Relaxed surfaces of InTlP2 (I-42d)

Miller indices refer to the conventional cell with roughly a = 6.0 Å, c = 11.9 Å. A slab's termination, or an adsorbate's site, needn't be the most stable one. Unless it was free, the lattice is the bulk crystal's, which may come from another functional.

A (001) slab (12 In, 24 P and 12 Tl atoms), relaxed in r2SCAN+rVV10:
48
Lattice="5.9511 0 0 0 11.9022 0 0 0 32.2561" pbc="T T F"
P 3.71 2.201 7.193
P 2.175 3.784 7.202
Tl 0.845 9.886 8.472
Tl 5.922 2.982 8.561
In 3.207 0.542 9.048
In 2.691 5.432 9.069
P 1.45 7.458 9.948
P 4.407 10.409 9.964
P 1.298 1.496 10.345
P 4.567 4.424 10.361
In 2.957 8.882 11.49
In 2.923 2.964 11.724
Tl 0.041 6.114 11.707
Tl 5.799 11.754 11.753
P 4.415 7.568 13.14
P 1.496 10.29 13.11
P 4.386 1.491 13.196
P 1.464 4.465 13.173
In 5.906 2.976 14.61
Tl 2.976 5.976 14.635
In 5.941 8.939 14.649
Tl 2.897 11.864 14.67
P 1.369 1.488 16.128
P 4.49 4.469 16.117
P 1.419 7.439 16.128
P 4.49 10.409 16.139
In 5.906 0 17.646
Tl 2.897 3.014 17.586
In 5.941 5.939 17.607
Tl 2.976 8.901 17.621
P 4.386 1.485 19.06
P 1.496 4.588 19.146
P 4.415 7.31 19.116
P 1.464 10.413 19.083
In 2.923 0.011 20.532
Tl 5.799 3.124 20.504
Tl 0.041 8.764 20.549
In 2.957 5.996 20.766
P 1.298 1.48 21.911
P 4.567 10.454 21.896
P 4.407 4.469 22.292
P 1.45 7.42 22.308
In 3.207 2.434 23.208
In 2.691 9.445 23.187
Tl 5.922 11.896 23.695
Tl 0.845 4.991 23.784
P 3.71 0.775 25.063
P 2.175 11.094 25.054

A (101) slab (12 In, 24 P and 12 Tl atoms), relaxed in r2SCAN+rVV10:
48
Lattice="5.9511 0 0 0 13.3087 0 0 0 30.369" pbc="T T F"
Tl 0.455 0.203 7.204
P 2.259 10.821 7.611
P 1.372 6.041 8.303
Tl 2.613 8.325 8.428
P 3.89 12.104 8.417
In 0.046 10.734 9.302
In 2.603 4.194 9.516
P 1.45 1.926 9.606
P 4.671 8.665 9.978
In 0.045 6.569 10.449
In 2.942 0.012 10.505
P 4.509 4.601 11.109
P 1.421 11.432 11.322
Tl 0.067 2.522 11.748
Tl 2.983 9.409 11.892
P 4.399 0.648 12.516
P 1.484 7.31 12.453
Tl 3.01 5.315 13.157
Tl 5.892 11.993 13.338
P 1.474 3.308 13.84
P 4.434 9.954 13.969
In 0.009 7.965 14.43
In 2.985 1.379 14.526
P 4.547 5.956 15.131
P 1.571 12.679 15.238
In 0.01 3.947 15.843
In 2.984 10.67 15.939
P 1.459 8.681 16.4
P 4.449 2.018 16.529
Tl 2.916 6.642 17.031
Tl 0.034 0.011 17.212
P 1.424 4.678 17.853
P 4.459 11.325 17.916
Tl 0.007 9.227 18.477
Tl 3.043 2.805 18.622
P 4.396 7.203 19.047
P 1.534 0.725 19.26
In 5.918 5.315 19.864
In 3.021 12.066 19.92
P 1.695 9.97 20.391
P 4.425 3.4 20.763
In 5.579 1.133 20.853
In 3.021 7.901 21.067
Tl 5.589 10.31 21.941
P 0.914 6.531 21.952
P 4.347 12.594 22.066
P 5.235 7.814 22.758
Tl 3.431 5.124 23.165

A (110) slab (6 In, 12 P and 6 Tl atoms), relaxed in r2SCAN+rVV10:
24
Lattice="7.2894 0 0 -2.4308 6.8721 0 0 0 24.9869" pbc="T T F"
P -1.291 6.007 6.948
P 3.61 2.661 7.021
Tl 3.373 0.185 7.67
In 5.834 3.613 7.708
In 2.518 3.387 9.223
Tl -2.358 6.805 9.204
P 0.11 2.539 9.354
P 2.489 5.93 9.415
P 3.698 2.497 11.346
P -1.13 5.997 11.41
Tl -1.139 3.389 11.525
In 1.291 6.814 11.509
Tl 2.506 3.389 13.462
In -2.354 6.814 13.478
P 0.054 2.497 13.641
P 2.515 5.997 13.576
P 3.754 2.539 15.633
P -1.155 5.93 15.572
In -1.127 3.387 15.764
Tl 1.287 6.805 15.783
Tl 7.018 0.185 17.317
In 2.189 3.613 17.279
P -0.035 2.661 17.966
P 2.354 6.007 18.038

A (100) slab (8 In, 16 P and 8 Tl atoms), relaxed in r2SCAN+rVV10:
32
Lattice="5.9511 0 0 0 11.9041 0 0 0 26.3022" pbc="T T F"
P 3.751 9.584 7.194
P 2.14 8.07 7.256
Tl 5.11 3.873 8.495
In 5.922 8.87 8.589
Tl 3.271 11.378 8.987
In 2.709 6.401 9.053
P 4.497 1.487 10.041
P 1.533 4.388 10.018
P 4.686 7.344 10.261
P 1.253 10.366 10.258
In 2.974 2.888 11.566
Tl 2.987 8.886 11.634
In 5.847 0.057 11.676
Tl 0.158 5.767 11.78
P 1.444 1.481 13.072
P 4.41 4.383 13.136
P 1.531 7.433 13.23
P 4.516 10.335 13.166
Tl 2.817 11.719 14.522
In 3.079 6.01 14.627
Tl 5.939 2.934 14.668
In 0.001 8.84 14.736
P 4.241 1.392 16.041
P 1.722 4.414 16.044
P 4.43 7.439 16.261
P 1.442 10.34 16.284
In 0.267 0.449 17.249
Tl 5.655 5.426 17.315
In 3.005 2.917 17.713
Tl 3.817 9.825 17.808
P 0.836 2.118 19.046
P 5.176 3.632 19.108

A (102) slab (10 In, 20 P and 10 Tl atoms), relaxed in r2SCAN+rVV10:
40
Lattice="5.9511 0 0 0 16.8336 0 0 0 22.8835" pbc="T T F"
P 1.432 4.277 6.96
P 1.462 8.421 6.996
P 1.405 12.559 7.042
P 1.376 16.83 7.002
Tl 2.664 2.125 7.633
In 2.687 6.336 7.674
In 2.686 10.501 7.696
Tl 2.663 14.709 7.658
In 0.131 0.003 9.251
Tl 0.148 4.217 9.253
Tl 0.148 8.414 9.269
P 4.589 10.543 9.336
In 0.13 12.613 9.268
P 4.643 14.726 9.322
P 4.598 2.081 9.35
P 4.549 6.316 9.362
P 1.573 0.046 11.391
In 3.097 2.111 11.418
P 1.625 4.209 11.442
P 1.521 12.626 11.442
Tl 3.075 14.737 11.414
In 3.097 6.306 11.466
P 1.573 8.371 11.493
Tl 3.075 10.514 11.47
P 4.549 2.102 13.521
P 4.598 6.336 13.533
P 4.589 14.708 13.547
Tl 0.148 0.003 13.614
Tl 0.148 4.2 13.63
In 0.131 8.414 13.632
P 4.643 10.526 13.561
In 0.13 12.638 13.615
In 2.687 2.082 15.209
Tl 2.663 10.542 15.226
In 2.686 14.75 15.188
Tl 2.664 6.293 15.25
P 1.405 12.692 15.842
P 1.432 4.14 15.923
P 1.376 8.421 15.882
P 1.462 16.83 15.887

A (114) slab (10 In, 20 P and 10 Tl atoms), relaxed in r2SCAN+rVV10 with the first 16 atoms held:
40
Lattice="8.4161 0 0 4.2081 10.3082 0 0 0 25.3725" pbc="T T F"
P 10.487 6.04 10.845
Tl 2.104 3.436 10.864
In 6.312 3.436 10.864
P 6.345 5.986 10.883
Tl 4.208 6.872 12.079
In 8.416 6.872 12.079
P 8.383 9.422 12.098
P 4.241 9.477 12.06
In 2.104 0.001 13.294
Tl 6.312 0.001 13.294
P 2.137 2.55 13.313
P 6.279 2.605 13.274
In 4.208 3.437 14.509
Tl 8.416 3.437 14.509
P 4.175 5.987 14.528
P 8.449 6.041 14.489
P 4.16 6.211 6.911
P 8.461 6.257 6.934
Tl 8.416 4.123 8.015
In 4.214 4.164 8.065
P 10.566 9.508 8.144
P 6.269 9.584 8.133
Tl 6.289 7.029 8.38
In 10.542 6.996 8.389
Tl 8.425 9.895 9.502
In 4.2 9.997 9.534
P 4.251 2.405 9.702
P 8.377 2.371 9.743
In 10.462 6.936 15.724
Tl 6.345 6.917 15.754
P 6.474 9.53 15.751
P 10.336 9.486 15.808
In 12.61 10.285 16.291
P 8.493 2.43 16.976
P 4.312 2.672 16.995
In 6.484 3.864 17.517
Tl 2.174 3.989 17.578
Tl 8.387 10.062 17.914
P 7.312 6.14 18.187
P 9.511 6.227 18.158

A (105) slab (32 In, 64 P and 32 Tl atoms), relaxed in r2SCAN+rVV10:
128
Lattice="5.9511 0 0 0 32.0484 0 0 0 32.0839" pbc="T T F"
In 0.38 1.746 7.096
Tl 0.405 24.568 7.442
P 2.137 4.018 7.487
Tl 0.595 13.402 7.64
P 5.43 10.728 7.974
P 1.289 18.746 8.09
P 2.178 27.145 8.103
P 3.867 2.916 8.241
Tl 2.159 6.845 8.157
In 2.933 17.048 8.494
P 3.829 25.819 8.729
P 1.012 9.605 8.881
Tl 2.553 29.548 9.118
P 4.633 15.544 9.244
In 5.883 4.344 9.293
P 1.294 31.809 9.253
In 2.517 20.452 9.521
In 3.268 10.905 9.564
P 1.283 22.604 9.745
In 5.913 27.09 9.833
P 4.429 6.391 9.853
P 1.71 12.934 10.215
Tl 5.893 17.675 10.232
Tl 2.91 1.58 10.299
P 4.608 29.105 10.673
Tl 2.908 24.428 10.773
Tl 5.885 8.269 10.907
P 4.44 19.741 10.992
P 1.404 3.547 11.222
In 3.069 14.804 11.228
In 0.062 31.11 11.392
P 4.395 10.205 11.725
In 3.037 5.454 11.812
In 5.933 21.72 11.775
P 1.345 26.254 11.8
P 1.551 16.771 12.071
Tl 0.183 12.121 12.183
P 4.438 0.83 12.279
Tl 2.984 28.167 12.542
P 1.589 7.397 12.696
P 4.441 23.561 12.692
Tl 2.945 18.79 12.98
P 4.587 14.091 13.122
Tl 5.909 2.776 13.191
P 1.507 30.185 13.314
In 2.939 9.359 13.607
P 1.38 20.754 13.706
In 5.87 25.429 13.695
P 4.367 4.717 13.884
In 0.029 16.016 14.009
In 3.003 32.043 14.214
P 1.465 11.291 14.33
P 4.422 27.329 14.545
Tl 0.027 6.623 14.63
Tl 2.909 22.672 14.6
P 4.507 17.937 14.858
Tl 3.035 13.232 15.04
P 1.534 1.901 15.052
Tl 0.002 29.332 15.257
P 4.469 8.582 15.473
P 1.447 24.613 15.556
In 5.898 19.914 15.653
In 2.953 3.863 15.83
P 1.484 15.17 15.921
P 4.46 31.249 16.162
In 5.928 10.508 16.253
In 2.923 26.505 16.43
P 4.422 21.806 16.528
P 1.493 5.789 16.611
Tl 2.978 17.087 16.827
Tl 0.06 1.138 17.044
P 4.509 12.469 17.032
P 1.531 28.481 17.226
Tl 3.002 7.747 17.454
P 1.447 19.09 17.539
Tl 5.885 23.747 17.484
P 4.441 3.08 17.753
In 0.027 14.376 17.869
In 3.005 30.403 18.075
P 1.391 9.653 18.2
In 2.894 20.99 18.389
P 4.355 25.664 18.378
In 5.915 5.011 18.477
P 4.482 16.234 18.77
Tl 2.933 11.594 18.893
P 1.612 0.28 18.962
Tl 5.921 27.629 19.103
P 4.565 6.973 19.388
P 1.465 22.858 19.391
Tl 0.008 18.252 19.542
P 1.462 13.541 19.805
Tl 3.159 2.25 19.901
P 4.527 29.648 20.013
In 0.061 8.916 20.272
P 4.321 20.164 20.284
In 2.958 24.699 20.309
P 1.42 4.165 20.359
In 3.038 15.308 20.691
P 4.38 10.824 20.862
In 0.093 31.615 20.856
P 1.465 26.678 21.091
Tl 2.91 6.102 21.177
Tl 5.884 21.99 21.311
P 1.632 17.314 21.411
Tl 5.886 12.79 21.785
P 4.685 1.436 21.869
Tl 2.917 28.744 21.852
P 1.453 7.98 22.231
In 2.937 19.329 22.25
P 4.259 23.815 22.339
In 0.292 3.465 22.52
In 5.492 25.966 22.563
In 2.907 10.026 22.791
P 4.27 14.61 22.831
P 1.658 30.875 22.84
Tl 5.529 16.871 22.965
P 3.988 4.766 23.203
P 0.854 20.6 23.355
In 5.909 29.371 23.59
P 0.891 11.455 23.842
Tl 5.134 7.525 23.927
P 5.153 19.274 23.981
P 4.264 27.673 23.994
P 2.455 3.642 24.11
Tl 3.571 0.969 24.444
P 5.113 10.352 24.597
Tl 3.381 21.851 24.642
In 3.355 12.625 24.988

A (213) slab (20 In, 40 P and 20 Tl atoms), relaxed in r2SCAN+rVV10 with the first 30 atoms held:
80
Lattice="13.3071 0 0 -2.6614 14.3337 0 0 0 25.4515" pbc="T T F"
P 1.975 2.818 10.757
P 0.644 9.984 10.757
In 0 1.235 11.068
In -1.331 8.401 11.068
P 3.369 6.783 11.327
P 2.038 13.95 11.327
Tl 1.331 5.189 11.621
Tl 0 12.356 11.621
P 6.009 3.606 11.932
P 4.679 10.773 11.932
Tl 3.992 1.976 12.173
Tl 2.661 9.143 12.173
P 8.607 0.381 12.467
P 7.277 7.548 12.467
In 5.323 5.93 12.726
In 3.992 13.097 12.726
P 9.959 4.3 12.967
P 8.629 11.467 12.967
In 7.984 2.717 13.278
In 6.654 9.884 13.278
P 12.684 1.099 13.537
P 11.353 8.266 13.537
Tl 9.315 6.671 13.831
Tl 7.984 13.838 13.831
P 0.686 5.088 14.142
P -0.644 12.255 14.142
Tl 11.976 3.458 14.383
Tl 10.646 10.625 14.383
P 3.285 1.864 14.677
P 1.954 9.031 14.677
Tl 8.113 10.056 7.238
P 3.636 0.741 7.266
P 2.305 7.892 7.262
P 4.825 4.64 7.771
P 3.45 11.825 7.78
P 7.423 1.338 8.385
Tl 0.56 6.773 8.507
Tl -0.775 13.973 8.506
In 3.334 2.891 8.608
In 1.987 10.04 8.602
P 6.089 8.542 8.676
In 4.206 6.842 8.845
P 8.805 5.253 8.869
In 2.893 14.067 8.873
P 7.435 12.429 8.953
Tl 6.792 3.69 9.303
Tl 5.347 10.972 9.381
P 11.517 2.054 9.486
P 10.096 9.22 9.544
Tl 9.412 0.567 9.829
Tl 8.148 7.483 9.945
In 10.476 4.167 10.402
P -0.832 5.968 10.355
P -2.151 13.135 10.357
In 9.149 11.372 10.456
In 1.346 0.21 14.991
In 0.023 7.366 14.97
P 3.505 12.818 15.243
P 4.659 5.529 15.318
Tl 4.186 8.002 15.545
In 1.33 11.517 15.541
Tl 5.624 0.963 15.551
In 2.456 4.164 15.637
P 5.942 9.889 15.788
P 7.593 2.69 15.877
P 8.541 6.443 16.401
In 8.098 8.897 16.535
P 7.526 13.576 16.465
In 9.846 1.702 16.64
P 11.672 3.573 16.993
P 10.127 10.262 16.998
In 10.835 5.982 17.13
In 9.805 12.749 17.134
Tl 6.392 4.784 17.546
P -0.06 6.494 17.501
Tl 5.141 12.124 17.523
P -1.269 13.861 17.523
P 0.44 4.329 17.677
P 0.228 12.339 17.827
Tl -0.547 9.655 17.934
